Relaxed crystal structures

UNb2O8 (Cmm2), relaxed in r2SCAN:
{"group": "Cmm2", "cell": {"a": 4.006, "b": 20.975, "c": 4.066}, "sites": [["U", "2a", 0, 0, 0], ["Nb", "4e", 0, 0.189, 0.0737], ["O", "2a", 0, 0, 0.4996], ["O", "2b", 0, 0.5, -0.0001], ["O", "4e", 0, 0.0994, 0.0014], ["O", "4e", 0, 0.1893, 0.5089], ["O", "4e", 0, 0.2904, 0.0225]]}

NbO2 (Immm), relaxed in r2SCAN:
{"group": "Immm", "cell": {"a": 7.184, "b": 10.363, "c": 6.425}, "sites": [["Nb", "4i", 0, 0, 0.2082], ["Nb", "8n", 0.2372, 0.2186, 0], ["O", "16o", 0.1872, 0.1362, 0.2742], ["O", "4g", 0, 0.3045, 0], ["O", "4h", 0.5, 0.1777, 0]]}

Th2NbO5 (I4/m), relaxed in r2SCAN:
{"group": "I4/m", "cell": {"a": 8.699, "c": 6.123}, "sites": [["Nb", "4e", 0, 0, 0.1939], ["Th", "8h", 0.3779, 0.1821, 0], ["O", "16i", 0.2077, 0.0998, 0.2803], ["O", "4d", 0, 0.5, 0.25]]}

RaNbO3 (P63/mmc), relaxed in r2SCAN:
{"group": "P6_3/mmc", "cell": {"a": 6.068, "c": 9.48}, "sites": [["Ra", "2a", 0, 0, 0], ["Ra", "2c", "1/3", "2/3", 0.25], ["Nb", "4f", "1/3", "2/3", 0.6189], ["O", "6g", 0.5, 0, 0], ["O", "6h", 0.8233, 0.6466, 0.25]]}

MgNbO3 (R32), relaxed in r2SCAN:
{"group": "R32", "cell": {"a": 5.276, "c": 13.599}, "sites": [["Nb", "6c", 0, 0, 0.0935], ["Mg", "6c", 0, 0, 0.3964], ["O", "9d", 0.312, 0, 0], ["O", "9e", 0.6847, 0, 0.5]]}

MgNb3O6 (C2/m), relaxed in r2SCAN:
{"group": "I2/m", "cell": {"a": 7.082, "b": 10.069, "c": 6.536, "beta": 90.04}, "sites": [["Mg", "4i", 0.535, 0, 0.2534], ["Nb", "4i", 0.0001, 0, 0.1986], ["Nb", "8j", 0.2218, 0.2252, 0.0028], ["O", "8j", 0.1892, 0.1365, 0.2782], ["O", "8j", 0.7962, 0.1314, 0.2731], ["O", "4g", 0, 0.3551, 0], ["O", "4h", 0.5, 0.1414, 0]]}

Nb2O3 (C2/c), relaxed in r2SCAN:
{"group": "I2/a", "cell": {"a": 7.493, "b": 4.835, "c": 6.475, "beta": 98.82}, "sites": [["Nb", "8f", 0.3286, 0.0132, 0.2977], ["O", "8f", 0.4097, 0.8424, 0.6232], ["O", "4e", 0.25, 0.3384, 0.5]]}

Zr5Nb2O12 (Imm2), relaxed in r2SCAN:
{"group": "Imm2", "cell": {"a": 7.373, "b": 10.177, "c": 6.677}, "sites": [["Zr", "2b", 0.5, 0, 0.25], ["Nb", "2a", 0, 0, 0.1592], ["Nb", "2a", 0, 0, 0.7542], ["Zr", "8e", 0.2434, 0.2231, -0.0434], ["O", "8e", 0.1927, 0.1287, 0.2345], ["O", "8e", 0.1831, 0.1362, 0.6827], ["O", "4d", 0, 0.342, 0.9382], ["O", "4d", 0.5, 0.139, -0.0018]]}
